Relaxed structures from a DFT study of Au on N's site in free-standing monolayer h-BN

They can include metastable forms and reference structures, such as a clean host or a free molecule. Learned potentials proposed many of the starting structures, and made any amorphous part.

A slab (AuB81N80, charge +2), relaxed in r2SCAN+rVV10:
162
Lattice="22.4948 0 0 -11.2474 19.4811 0 0 0 16" pbc="T T F"
N 9.999 5.773 6.95
N 12.496 5.773 6.949
B 11.248 6.496 6.94
N 8.75 7.937 6.947
N 11.248 7.937 6.934
N 13.746 7.937 6.946
B 10 8.657 6.938
B 12.496 8.657 6.937
N 9.998 10.1 6.945
N 12.497 10.1 6.944
B 10.001 0.002 7.01
B 12.494 0.002 7.01
N 9.999 1.444 6.997
N 12.496 1.444 6.997
B 8.757 2.169 7.013
B 11.248 2.168 6.983
B 13.738 2.169 7.011
N 8.75 3.609 6.993
N 11.248 3.609 6.966
N 13.745 3.609 6.991
B 7.511 4.336 7.017
B 10.002 4.333 6.966
B 12.494 4.333 6.965
B 14.985 4.336 7.015
N 7.501 5.774 6.992
N 14.994 5.774 6.989
B 6.261 6.501 7.015
B 8.754 6.497 6.958
B 13.741 6.497 6.957
B 16.235 6.501 7.011
N 6.251 7.938 6.988
N 16.244 7.938 6.985
B 5.007 8.664 7.005
B 7.504 8.659 6.961
B 14.992 8.659 6.959
B 17.488 8.664 7.003
N -5 10.101 6.988
N -2.5 10.1 7.025
N 0 10.099 7.046
N 2.501 10.1 7.026
N 5.001 10.101 6.989
N 7.5 10.101 6.96
N 14.996 10.101 6.958
B -3.752 10.824 7.001
B -1.251 10.825 7.026
B 1.251 10.825 7.026
B 3.752 10.824 7.002
B 6.252 10.821 6.976
B 8.75 10.818 6.959
B 11.248 10.816 6.954
B 13.746 10.818 6.958
B 16.244 10.821 6.974
N -6.249 12.264 6.989
N -3.75 12.265 6.999
N -1.25 12.265 7.01
N 1.25 12.265 7.01
N 3.75 12.265 7
N 6.249 12.264 6.99
N 8.749 12.263 6.985
N 11.248 12.263 6.985
N 13.747 12.263 6.985
B -4.999 12.984 7.003
B -2.5 12.987 7.006
B 0 12.988 7.008
B 2.5 12.987 7.006
B 4.999 12.984 7.004
B 7.498 12.978 7.005
B 9.997 12.974 7.01
B 12.498 12.974 7.01
B 14.998 12.978 7.005
N -5 14.43 7.029
N -2.5 14.43 7.012
N 0 14.43 7.007
N 2.501 14.43 7.013
N 5 14.43 7.03
B -3.747 15.149 7.031
B 3.747 15.149 7.031
B -1.249 15.151 7.011
B 1.249 15.151 7.011
N -1.25 16.596 7.015
N 1.25 16.596 7.016
B -2.496 17.316 7.033
B 0 17.317 7.011
B 2.496 17.316 7.034
N -2.499 18.761 7.034
N 0 18.761 7.007
N 2.5 18.761 7.034
B 7.508 0.001 7.072
B 14.987 0.001 7.071
N 7.503 1.445 7.06
N 14.992 1.445 7.058
B 6.272 2.172 7.114
B 16.223 2.172 7.11
N 6.254 3.61 7.085
N 16.241 3.61 7.081
B 5.024 4.343 7.138
B 17.471 4.343 7.133
N 5.004 5.775 7.082
N 17.491 5.775 7.078
B 3.767 6.51 7.11
B 18.728 6.51 7.106
N -3.753 7.94 7.051
N -1.251 7.936 7.121
N 1.251 7.936 7.122
N 3.753 7.939 7.053
B -2.505 8.666 7.063
B 0 8.667 7.096
B 2.506 8.666 7.064
N -7.497 14.426 7.054
N 7.498 14.426 7.054
N 9.998 14.424 7.077
N 12.498 14.424 7.077
B -6.245 15.143 7.067
B 6.245 15.143 7.067
B 8.743 15.128 7.107
B 11.248 15.123 7.131
B 13.753 15.128 7.107
N -6.249 16.594 7.127
N -3.75 16.596 7.053
N 3.751 16.596 7.053
N 6.249 16.594 7.126
B -4.991 17.312 7.103
B 4.991 17.312 7.103
N -4.998 18.761 7.129
N 4.998 18.76 7.128
N 5.013 1.444 7.22
N 17.482 1.444 7.215
N -2.507 5.784 7.213
N 2.507 5.784 7.216
B -1.258 6.513 7.215
B 1.259 6.514 7.216
N -8.741 16.583 7.214
N 8.742 16.583 7.212
B -7.485 17.299 7.218
B 7.485 17.299 7.216
B -6.227 19.479 7.221
B 6.227 19.478 7.218
B 3.81 2.182 7.338
B 18.685 2.182 7.332
N 3.762 3.615 7.279
N 18.734 3.614 7.272
B 2.546 4.373 7.337
B 19.95 4.373 7.332
N 0 5.777 7.309
N 11.248 16.581 7.27
B 9.983 17.255 7.33
B 12.512 17.255 7.331
N -7.494 18.757 7.312
N 7.494 18.757 7.309
B 0 4.378 7.496
B -8.706 19.457 7.496
B 8.706 19.457 7.491
N 2.54 1.438 7.565
N 19.955 1.438 7.558
N -1.265 3.645 7.561
N 1.266 3.645 7.565
N -9.973 18.727 7.56
N 9.974 18.727 7.556
B 1.475 2.294 7.786
B 21.02 2.294 7.78
B 11.247 19.222 7.779
Au -0.002 1.441 9.066

A slab (AuB81N80, charge +2, net moment 2 μB), relaxed in r2SCAN+rVV10:
162
Lattice="22.4948 0 0 -11.2474 19.4811 0 0 0 16" pbc="T T F"
B 9.999 0 0.035
B 12.496 0 0.035
N 9.998 1.443 0.039
N 12.497 1.443 0.038
B 11.248 2.166 0.036
N 11.248 3.608 0.037
B 10 4.329 0.041
B 12.496 4.329 0.041
N 9.998 5.773 0.04
N 12.497 5.773 0.039
B 8.749 6.494 0.046
B 11.248 6.495 0.036
B 13.746 6.494 0.045
N 8.749 7.937 0.041
N 11.248 7.937 0.036
N 13.747 7.937 0.04
B 7.5 8.66 0.044
B 9.999 8.657 0.037
B 12.496 8.658 0.037
B 14.996 8.66 0.043
N -4.999 10.101 0.042
N -2.499 10.101 0.05
N 4.999 10.101 0.043
N 7.499 10.101 0.04
N 9.998 10.101 0.04
N 12.497 10.101 0.04
N 14.997 10.101 0.039
B -6.25 10.822 0.038
B -3.749 10.824 0.039
B -1.249 10.822 0.043
B 1.25 10.822 0.043
B 3.75 10.824 0.04
B 6.25 10.822 0.039
B 8.747 10.821 0.043
B 11.248 10.822 0.045
B 13.748 10.821 0.042
N -6.249 12.266 0.04
N -3.749 12.266 0.031
N -1.25 12.265 0.028
N 1.25 12.265 0.028
N 3.75 12.266 0.031
N 6.249 12.266 0.041
B -4.998 12.986 0.037
B -2.5 12.987 0.027
B 0 12.988 0.023
B 2.501 12.987 0.027
B 4.998 12.986 0.038
N -4.999 14.43 0.047
N -2.5 14.431 0.026
N 0 14.43 0.019
N 2.5 14.431 0.026
N 5 14.43 0.047
B -3.749 15.153 0.04
B -1.249 15.151 0.022
B 1.249 15.151 0.022
B 3.75 15.153 0.04
N -1.25 16.595 0.024
N 1.25 16.595 0.024
B -2.5 17.316 0.039
B 0 17.318 0.024
B 2.5 17.316 0.039
N -2.499 18.76 0.045
N 0 18.76 0.028
N 2.5 18.76 0.045
B 7.501 0.001 0.074
B 14.995 0.001 0.074
N 7.499 1.444 0.077
N 14.996 1.444 0.077
B 6.257 2.167 0.117
B 8.75 2.165 0.054
B 13.746 2.165 0.054
B 16.239 2.167 0.116
N 6.25 3.609 0.109
N 8.749 3.608 0.053
N 13.746 3.608 0.053
N 16.245 3.609 0.108
B 5.008 4.334 0.145
B 7.502 4.332 0.072
B 14.993 4.332 0.071
B 17.488 4.334 0.144
N 5.001 5.773 0.111
N 7.499 5.773 0.062
N 14.996 5.773 0.061
N 17.495 5.773 0.11
B 3.755 6.499 0.12
B 6.253 6.495 0.074
B 16.242 6.495 0.073
B 18.74 6.499 0.119
N -3.75 7.937 0.081
N -1.25 7.936 0.109
N 1.25 7.936 0.11
N 3.75 7.937 0.082
N 6.25 7.937 0.056
N 16.246 7.937 0.055
B -5 8.659 0.057
B -2.501 8.659 0.078
B 0 8.661 0.091
B 2.502 8.659 0.079
B 5.001 8.659 0.058
N 0 10.1 0.056
N 2.5 10.101 0.05
N 8.748 12.265 0.054
N 11.248 12.265 0.061
N 13.747 12.265 0.053
B -7.498 12.986 0.055
B 7.498 12.986 0.055
B 9.999 12.983 0.071
B 12.497 12.983 0.071
N -7.498 14.43 0.077
N 7.499 14.43 0.078
N 9.998 14.429 0.107
N 12.497 14.429 0.107
B -6.248 15.149 0.074
B 6.249 15.149 0.075
B 8.746 15.144 0.116
B 11.248 15.142 0.142
B 13.749 15.144 0.115
N -6.249 16.595 0.104
N -3.75 16.596 0.051
N 3.751 16.596 0.051
N 6.25 16.595 0.105
B -4.996 17.315 0.086
B 4.997 17.315 0.086
N -4.999 18.76 0.104
N 5 18.76 0.104
B 5.007 -0.001 0.167
B 17.489 -0.001 0.166
N 5.002 1.443 0.174
N 17.493 1.443 0.173
N 3.752 3.609 0.227
N 18.743 3.609 0.226
N -2.501 5.775 0.176
N 0 5.773 0.226
N 2.501 5.775 0.177
B -1.253 6.501 0.17
B 1.253 6.501 0.171
N -8.747 16.592 0.172
N 8.747 16.592 0.172
N 11.248 16.592 0.224
B -7.494 17.31 0.166
B 7.494 17.31 0.166
N -7.497 18.759 0.222
N 7.498 18.759 0.221
B 3.773 2.172 0.257
B 18.723 2.172 0.257
B 2.518 4.345 0.259
B 19.977 4.345 0.258
B 0 4.353 0.349
B 9.993 17.292 0.255
B 12.502 17.292 0.255
B -8.727 19.469 0.346
B 8.728 19.469 0.346
N 2.51 1.438 0.395
N 19.985 1.438 0.395
N -1.251 3.619 0.396
N 1.251 3.619 0.397
N -9.988 18.752 0.394
N 9.988 18.753 0.394
B 1.354 2.224 0.588
B 21.141 2.225 0.588
B 11.248 19.361 0.587
Au 0 1.442 2.044

A slab (AuB81N80), relaxed in r2SCAN+rVV10:
162
Lattice="22.4948 0 0 -11.2474 19.4811 0 0 0 16" pbc="T T F"
B 7.495 0.001 7.027
B 9.997 0.001 7.014
B 12.499 0.001 7.009
B 15 0.001 7.013
B 17.501 0.001 7.033
N 7.491 1.443 7.028
N 9.996 1.444 7.016
N 12.5 1.444 7.014
N 15.005 1.444 7.022
N 17.513 1.442 7.046
B 6.237 2.163 7.041
B 8.743 2.164 7.022
B 11.248 2.164 7.016
B 13.752 2.164 7.021
B 16.258 2.163 7.038
N 6.24 3.605 7.041
N 8.744 3.607 7.021
N 11.248 3.607 7.017
N 13.751 3.607 7.026
N 16.255 3.605 7.046
B 7.493 4.327 7.027
B 9.996 4.328 7.017
B 12.499 4.328 7.021
B 15.002 4.327 7.035
N 4.992 5.766 7.038
N 7.494 5.77 7.021
N 9.997 5.771 7.014
N 12.499 5.772 7.02
N 15.001 5.77 7.035
B -3.741 6.485 7.048
B 1.248 6.489 7.046
B 3.741 6.484 7.035
B 6.244 6.49 7.023
B 8.746 6.492 7.014
B 11.248 6.493 7.016
B 13.749 6.492 7.026
B 16.251 6.49 7.04
N -3.745 7.93 7.036
N -1.249 7.933 7.032
N 1.249 7.933 7.026
N 3.746 7.929 7.02
N 6.246 7.934 7.013
N 8.747 7.936 7.009
N 11.248 7.937 7.014
N 13.748 7.936 7.025
N 16.249 7.934 7.033
B -4.996 8.654 7.032
B -2.498 8.655 7.029
B 0 8.655 7.023
B 2.498 8.655 7.017
B 4.996 8.654 7.012
B 7.497 8.657 7.008
B 9.997 8.659 7.011
B 12.498 8.659 7.019
B 14.999 8.657 7.028
N -4.998 10.099 7.025
N -2.499 10.099 7.018
N 0 10.099 7.012
N 2.5 10.099 7.007
N 4.998 10.099 7.003
N 7.498 10.101 7.003
N 9.998 10.103 7.01
N 12.497 10.103 7.02
N 14.997 10.102 7.026
B -6.248 10.823 7.026
B -3.749 10.822 7.019
B -1.249 10.821 7.011
B 1.25 10.821 7.006
B 3.749 10.821 7.002
B 6.249 10.823 7.001
B 8.748 10.825 7.006
B 11.248 10.826 7.017
B 13.747 10.825 7.025
N -6.25 12.268 7.025
N -3.75 12.265 7.014
N -1.25 12.265 7.005
N 1.25 12.265 7
N 3.75 12.265 6.996
N 6.251 12.268 6.998
N 8.75 12.27 7.008
N 11.248 12.271 7.023
N 13.746 12.27 7.029
B -7.5 12.992 7.029
B -5 12.988 7.02
B -2.5 12.987 7.009
B 0 12.987 7.001
B 2.5 12.987 6.997
B 5 12.988 6.996
B 7.501 12.992 7.003
B 9.999 12.994 7.02
B 12.497 12.994 7.031
N -7.502 14.437 7.034
N -5 14.432 7.021
N -2.5 14.431 7.009
N 0 14.43 7
N 2.501 14.431 6.995
N 5.001 14.432 6.995
N 7.503 14.437 7.006
N 10 14.439 7.031
N 12.495 14.439 7.043
B -8.752 15.163 7.045
B -6.25 15.154 7.03
B -3.75 15.153 7.016
B -1.25 15.152 7.005
B 1.251 15.152 6.998
B 3.751 15.153 6.995
B 6.251 15.155 7.001
B 8.753 15.164 7.023
N -6.251 16.597 7.036
N -3.751 16.596 7.02
N -1.25 16.596 7.008
N 1.251 16.596 7
N 3.752 16.596 6.997
N 6.252 16.598 7.006
N 8.757 16.611 7.035
B -5.001 17.318 7.03
B -2.5 17.317 7.015
B 0 17.317 7.005
B 2.501 17.317 7.001
B 5.002 17.318 7.005
B 7.502 17.32 7.027
N -5.002 18.761 7.034
N -2.501 18.761 7.018
N 0 18.761 7.009
N 2.502 18.761 7.006
N 5.003 18.761 7.013
N 7.502 18.762 7.042
B 2.502 -0.001 7.105
B 4.995 0 7.051
B 19.994 0 7.092
N 2.468 1.434 7.13
N 4.982 1.442 7.055
N 20.027 1.434 7.125
B 3.726 2.16 7.089
B 18.769 2.16 7.085
N -1.226 3.584 7.131
N 1.226 3.583 7.126
N 3.736 3.599 7.085
N 18.759 3.6 7.089
B -2.484 4.311 7.092
B 0 4.331 7.104
B 2.483 4.31 7.086
B 4.989 4.323 7.054
B 17.506 4.324 7.062
N -2.49 5.758 7.059
N 0 5.769 7.061
N 2.49 5.757 7.05
N 17.503 5.766 7.051
B -1.248 6.49 7.051
B 11.248 15.164 7.051
N -8.755 16.61 7.057
N 11.248 16.611 7.079
B -10.005 17.339 7.087
B -7.5 17.32 7.052
B 10.006 17.34 7.076
N -10.006 18.792 7.127
N -7.5 18.761 7.064
N 10.007 18.793 7.117
B 0.001 0.055 7.25
B -1.205 2.138 7.262
B 1.203 2.136 7.256
Au -0.005 1.443 9.005

A slab (AuB81N80, charge +1, net moment 1 μB), relaxed in r2SCAN+rVV10:
162
Lattice="22.4948 0 0 -11.2474 19.4811 0 0 0 16" pbc="T T F"
N 11.248 7.937 6.95
B 9.999 0.001 7.025
B 12.496 0.001 7.023
N 9.998 1.444 7.015
N 12.497 1.444 7.012
B 8.752 2.167 7.029
B 11.248 2.166 7.002
B 13.744 2.167 7.025
N 8.749 3.609 7.013
N 11.248 3.608 6.986
N 13.747 3.609 7.008
B 7.504 4.332 7.036
B 9.999 4.331 6.986
B 12.496 4.331 6.984
B 14.992 4.332 7.031
N 7.499 5.773 7.013
N 9.998 5.773 6.969
N 12.497 5.773 6.967
N 14.996 5.773 7.008
B 6.254 6.497 7.036
B 8.751 6.495 6.979
B 11.248 6.495 6.959
B 13.745 6.495 6.976
B 16.241 6.497 7.031
N 6.25 7.937 7.01
N 8.749 7.937 6.966
N 13.747 7.937 6.963
N 16.246 7.937 7.006
B -5.002 8.66 7.025
B 5.003 8.66 7.028
B 7.501 8.659 6.981
B 9.999 8.658 6.954
B 12.497 8.658 6.953
B 14.995 8.659 6.978
N -4.999 10.101 7.01
N -2.5 10.1 7.045
N 2.5 10.1 7.047
N 5 10.101 7.012
N 7.499 10.101 6.977
N 9.998 10.101 6.957
N 12.497 10.101 6.957
N 14.996 10.101 6.975
B -6.25 10.822 6.994
B -3.75 10.823 7.023
B -1.25 10.824 7.047
B 1.251 10.824 7.048
B 3.751 10.823 7.025
B 6.25 10.822 6.995
B 8.749 10.821 6.973
B 11.248 10.82 6.965
B 13.746 10.821 6.972
N -6.249 12.266 7.004
N -3.75 12.266 7.019
N -1.25 12.265 7.032
N 1.25 12.265 7.033
N 3.75 12.265 7.019
N 6.25 12.266 7.004
N 8.749 12.265 6.994
N 11.248 12.265 6.993
N 13.747 12.266 6.995
B -7.498 12.984 7.014
B -4.999 12.986 7.018
B -2.499 12.987 7.026
B 0 12.988 7.03
B 2.5 12.987 7.026
B 4.999 12.986 7.017
B 7.499 12.984 7.013
B 9.998 12.982 7.015
B 12.497 12.982 7.016
N -5 14.431 7.037
N -2.5 14.431 7.028
N 0 14.431 7.026
N 2.501 14.431 7.027
N 5 14.431 7.034
N 7.499 14.43 7.049
B -3.748 15.151 7.039
B -1.249 15.152 7.028
B 1.25 15.152 7.027
B 3.749 15.151 7.037
N -1.25 16.596 7.029
N 1.251 16.596 7.028
B -2.498 17.317 7.042
B 0 17.317 7.026
B 2.499 17.317 7.039
N -2.5 18.761 7.043
N 0 18.761 7.021
N 2.5 18.761 7.039
B 7.503 0.001 7.072
B 14.993 0.001 7.066
N 7.499 1.444 7.067
N 14.996 1.444 7.061
B 6.258 2.168 7.11
B 16.237 2.168 7.103
N 6.25 3.609 7.092
N 16.245 3.609 7.085
B 5.01 4.336 7.135
B 17.485 4.336 7.129
N 5.001 5.773 7.093
N 17.495 5.773 7.087
B 3.757 6.5 7.113
B 18.738 6.5 7.108
N -3.75 7.937 7.066
N -1.25 7.935 7.117
N 1.251 7.935 7.119
N 3.751 7.937 7.07
B -2.502 8.661 7.075
B 0 8.662 7.1
B 2.503 8.661 7.078
N 0 10.1 7.063
N -7.499 14.43 7.052
N 9.998 14.429 7.069
N 12.497 14.429 7.07
B -6.247 15.148 7.063
B 6.248 15.148 7.059
B 8.747 15.142 7.09
B 11.248 15.139 7.113
B 13.749 15.142 7.093
N -6.25 16.595 7.104
N -3.75 16.596 7.055
N 3.751 16.596 7.051
N 6.25 16.595 7.099
B -4.996 17.315 7.09
B 4.996 17.315 7.085
N -5 18.761 7.11
N 5 18.761 7.103
B 5.009 -0.001 7.175
B 17.486 -0.001 7.168
N 5.002 1.444 7.18
N 17.493 1.444 7.172
N 3.753 3.61 7.233
N 18.743 3.61 7.227
N -2.501 5.775 7.181
N 0 5.773 7.242
N 2.502 5.775 7.185
B -1.254 6.503 7.181
B 1.254 6.503 7.183
N -8.747 16.592 7.167
N 8.747 16.592 7.164
N 11.248 16.591 7.214
B -7.492 17.308 7.169
B 7.493 17.308 7.164
N -7.497 18.759 7.233
N 7.498 18.759 7.227
B 3.776 2.173 7.267
B 18.72 2.173 7.26
B 2.52 4.348 7.27
B 19.975 4.348 7.265
B 9.992 17.29 7.251
B 12.503 17.29 7.253
N 2.512 1.438 7.41
N 19.983 1.438 7.405
N -1.252 3.62 7.41
N 1.252 3.62 7.413
B 0 4.354 7.366
N -9.988 18.751 7.403
N 9.988 18.751 7.4
B -8.726 19.468 7.359
B 8.726 19.468 7.354
B 1.359 2.227 7.603
B 21.136 2.227 7.6
B 11.247 19.354 7.596
Au -0.001 1.439 9.05

A slab (AuB81N80, charge +2), relaxed in HSE06:
162
Lattice="22.4557 0 0 -11.2278 19.4472 0 0 0 16" pbc="T T F"
N 9.981 1.442 6.935
N 12.475 1.442 6.948
B 11.228 2.164 6.924
N 8.734 3.603 6.932
N 11.228 3.603 6.905
B 9.984 4.325 6.902
B 12.472 4.325 6.916
N 7.487 5.764 6.943
N 9.981 5.763 6.887
N 12.475 5.763 6.901
B 8.738 6.485 6.903
B 11.228 6.484 6.885
B 13.718 6.485 6.926
N 8.734 7.923 6.896
N 11.228 7.923 6.882
N 13.722 7.923 6.916
B 7.49 8.644 6.921
B 9.982 8.642 6.888
B 12.474 8.642 6.898
B 14.966 8.644 6.944
N 7.486 10.083 6.926
N 9.981 10.083 6.903
N 12.475 10.083 6.91
N 14.969 10.083 6.942
B 8.734 10.799 6.925
B 11.228 10.798 6.92
B 13.721 10.799 6.934
B 7.494 0.002 7.026
B 9.983 0.002 6.954
B 12.473 0.002 6.965
N 7.489 1.442 7.011
N 14.967 1.443 7.043
B 8.741 2.165 6.954
B 13.715 2.165 6.978
N 13.722 3.603 6.958
B 7.496 4.328 6.968
B 14.959 4.328 7.001
N 14.968 5.764 6.975
B 6.248 6.489 6.983
B 16.207 6.489 7.016
N 6.24 7.924 6.958
N 16.216 7.924 6.987
B 4.998 8.649 6.991
B 17.458 8.649 7.015
N -4.992 10.084 6.991
N -2.496 10.083 7.041
N 2.496 10.083 7.031
N 4.992 10.084 6.974
B -3.745 10.805 7.006
B -1.249 10.807 7.035
B 1.249 10.807 7.031
B 3.745 10.806 6.995
B 6.24 10.803 6.953
B 16.215 10.802 6.966
N -6.238 12.243 6.976
N -3.744 12.244 6.992
N -1.248 12.244 7.004
N 1.248 12.244 7.003
N 3.744 12.244 6.988
N 6.238 12.243 6.971
N 8.733 12.242 6.962
N 11.228 12.242 6.962
N 13.722 12.242 6.965
B -4.99 12.962 6.989
B -2.495 12.965 6.993
B 0 12.966 6.996
B 2.495 12.965 6.993
B 4.99 12.962 6.989
B 7.484 12.956 6.988
B 9.98 12.952 6.992
B 12.476 12.952 6.992
B 14.971 12.955 6.989
N -7.485 14.401 7.039
N -4.992 14.405 7.008
N -2.496 14.406 6.987
N 0 14.405 6.982
N 2.496 14.406 6.993
N 4.992 14.405 7.017
N 7.485 14.401 7.047
B -6.235 15.117 7.048
B -3.741 15.123 7.003
B -1.247 15.125 6.98
B 1.247 15.126 6.984
B 3.741 15.123 7.014
N -3.745 16.567 7.017
N -1.248 16.567 6.973
N 1.248 16.567 6.98
N 3.745 16.567 7.034
B -2.492 17.286 6.989
B 0 17.287 6.968
B 2.492 17.286 7.004
N -2.496 18.729 6.983
N 0 18.728 6.955
N 2.496 18.729 7.003
B 14.962 0.002 7.054
B 6.26 2.168 7.079
B 16.195 2.168 7.114
N 6.242 3.604 7.05
N 16.213 3.604 7.087
B 5.014 4.335 7.122
N 4.995 5.765 7.067
N 17.46 5.766 7.101
B 3.76 6.499 7.111
B 18.695 6.499 7.138
N -3.746 7.926 7.078
N 1.249 7.923 7.146
N 3.746 7.926 7.054
B -2.501 8.651 7.09
B 0 8.652 7.123
B 2.501 8.651 7.075
N 0 10.082 7.062
N 9.98 14.4 7.072
N 12.475 14.4 7.069
B 6.235 15.117 7.06
B 8.728 15.102 7.107
B 11.228 15.098 7.131
B 13.728 15.102 7.099
N -6.239 16.566 7.106
N 6.239 16.566 7.126
B -4.983 17.283 7.073
B 4.983 17.283 7.095
N -4.991 18.729 7.096
N 4.99 18.728 7.124
N 5.004 1.442 7.2
N 17.452 1.442 7.232
B 17.441 4.336 7.156
N 2.503 5.774 7.232
B 1.257 6.502 7.243
N -1.249 7.923 7.156
N -8.727 16.554 7.211
N 8.727 16.554 7.223
B -7.473 17.269 7.207
B 7.473 17.269 7.226
B -6.217 19.445 7.2
B 6.217 19.445 7.229
B 3.803 2.178 7.334
N 3.755 3.608 7.277
N 18.701 3.608 7.306
B 2.541 4.365 7.35
N -2.503 5.774 7.253
N 0 5.767 7.345
B -1.256 6.502 7.253
N 11.228 16.552 7.28
B 9.966 17.226 7.345
B 12.491 17.226 7.338
N -7.481 18.725 7.305
N 7.482 18.725 7.327
B 18.653 2.178 7.361
B 19.915 4.365 7.37
B 0.001 4.37 7.527
B -8.69 19.422 7.499
B 8.691 19.422 7.516
N 2.537 1.435 7.572
N 19.921 1.435 7.591
N -1.263 3.638 7.598
N 1.265 3.638 7.587
N -9.955 18.694 7.572
N 9.957 18.694 7.58
B 1.473 2.288 7.797
B 20.986 2.288 7.808
B 11.229 19.19 7.794
Au 0.006 1.434 9.118

A slab (AuB81N80, charge +1, net moment 1 μB), relaxed in HSE06:
162
Lattice="22.4557 0 0 -11.2278 19.4472 0 0 0 16" pbc="T T F"
B 9.981 0.001 7.012
B 12.474 0.001 7.012
N 7.485 1.442 7.05
N 9.98 1.441 7.005
N 12.476 1.441 7.004
N 14.971 1.442 7.048
B 8.736 2.163 7.018
B 11.228 2.162 6.995
B 13.72 2.163 7.017
N 8.733 3.602 7.005
N 11.228 3.602 6.983
N 13.723 3.602 7.004
B 7.49 4.324 7.025
B 9.982 4.323 6.984
B 12.474 4.323 6.983
B 14.966 4.324 7.023
N 7.486 5.762 7.007
N 9.981 5.763 6.971
N 12.475 5.763 6.97
N 14.97 5.762 7.005
B 6.243 6.485 7.025
B 8.735 6.484 6.98
B 11.228 6.483 6.963
B 13.721 6.484 6.978
B 16.213 6.485 7.023
N -3.743 7.922 7.049
N 6.238 7.923 7.004
N 8.733 7.923 6.969
N 11.228 7.923 6.957
N 13.723 7.923 6.968
N 16.217 7.923 7.002
B -4.993 8.645 7.016
B 4.993 8.645 7.017
B 7.487 8.644 6.982
B 9.981 8.643 6.961
B 12.475 8.643 6.961
B 14.968 8.644 6.98
N -4.991 10.083 7.002
N -2.495 10.082 7.028
N 0 10.081 7.041
N 2.496 10.082 7.029
N 4.991 10.083 7.003
N 7.486 10.083 6.979
N 9.981 10.084 6.966
N 12.475 10.084 6.965
N 14.97 10.083 6.978
B -6.239 10.803 6.991
B -3.744 10.804 7.011
B -1.248 10.804 7.027
B 1.248 10.804 7.027
B 3.744 10.804 7.012
B 6.239 10.803 6.992
B 8.734 10.802 6.978
B 11.228 10.801 6.973
B 13.722 10.802 6.977
N -6.239 12.244 7
N -3.743 12.244 7.007
N -1.248 12.243 7.013
N 1.248 12.243 7.014
N 3.743 12.244 7.007
N 6.239 12.244 7
N 8.734 12.244 6.997
N 11.228 12.244 6.998
N 13.722 12.244 6.997
B -7.485 12.961 7.011
B -4.991 12.963 7.009
B -2.495 12.964 7.01
B 0 12.965 7.011
B 2.495 12.964 7.01
B 4.991 12.963 7.009
B 7.485 12.961 7.011
B 9.98 12.959 7.017
B 12.475 12.96 7.016
N -7.486 14.405 7.043
N -4.992 14.406 7.024
N -2.496 14.405 7.012
N 0 14.405 7.008
N 2.496 14.405 7.012
N 4.992 14.406 7.024
N 7.486 14.405 7.043
B -6.237 15.122 7.05
B -3.742 15.125 7.024
B -1.247 15.125 7.011
B 1.248 15.125 7.011
B 3.742 15.125 7.024
B 6.237 15.122 7.05
N -3.744 16.567 7.037
N -1.248 16.567 7.013
N 1.248 16.567 7.013
N 3.744 16.567 7.037
B -2.494 17.286 7.025
B 0 17.287 7.01
B 2.494 17.286 7.025
N -2.496 18.728 7.027
N 0 18.728 7.008
N 2.496 18.728 7.027
B 4.999 0 7.148
B 7.489 0.001 7.054
B 14.967 0.001 7.053
B 17.457 0 7.147
N 17.464 1.441 7.15
B 6.246 2.164 7.088
B 16.21 2.164 7.086
N 6.238 3.602 7.073
N 16.217 3.602 7.071
B 5 4.327 7.111
B 17.456 4.327 7.109
N 4.991 5.762 7.073
N 17.465 5.762 7.071
B 3.75 6.488 7.089
B 18.706 6.488 7.088
N -1.248 7.921 7.091
N 1.248 7.921 7.092
N 3.744 7.922 7.051
B -2.498 8.645 7.055
B 0 8.646 7.075
B 2.498 8.645 7.056
N 9.981 14.405 7.064
N 12.475 14.405 7.064
B 8.732 15.117 7.081
B 11.228 15.114 7.102
B 13.724 15.117 7.081
N -8.733 16.565 7.146
N -6.24 16.567 7.086
N 6.24 16.567 7.085
N 8.733 16.565 7.146
B -7.48 17.279 7.146
B -4.988 17.285 7.071
B 4.988 17.285 7.07
B 7.48 17.279 7.145
N -4.992 18.728 7.088
N 4.992 18.728 7.087
N 4.992 1.441 7.152
B 3.766 2.169 7.233
B 18.69 2.168 7.232
N 3.745 3.602 7.2
N 18.711 3.602 7.199
B 2.514 4.338 7.235
B 19.942 4.337 7.233
N -2.496 5.763 7.153
N 0 5.761 7.208
N 2.497 5.763 7.154
B -1.251 6.49 7.151
B 1.252 6.49 7.152
N 11.228 16.564 7.192
B 9.975 17.263 7.227
B 12.48 17.263 7.227
N -7.485 18.727 7.204
N 7.485 18.727 7.203
B 0 4.344 7.328
B -8.712 19.436 7.324
B 8.713 19.435 7.324
N 2.504 1.436 7.374
N 19.952 1.436 7.373
N -1.248 3.61 7.374
N 1.248 3.61 7.375
N -9.973 18.722 7.369
N 9.973 18.722 7.369
B 1.349 2.219 7.563
B 21.107 2.218 7.562
B 11.228 19.331 7.557
Au 0 1.439 9.043
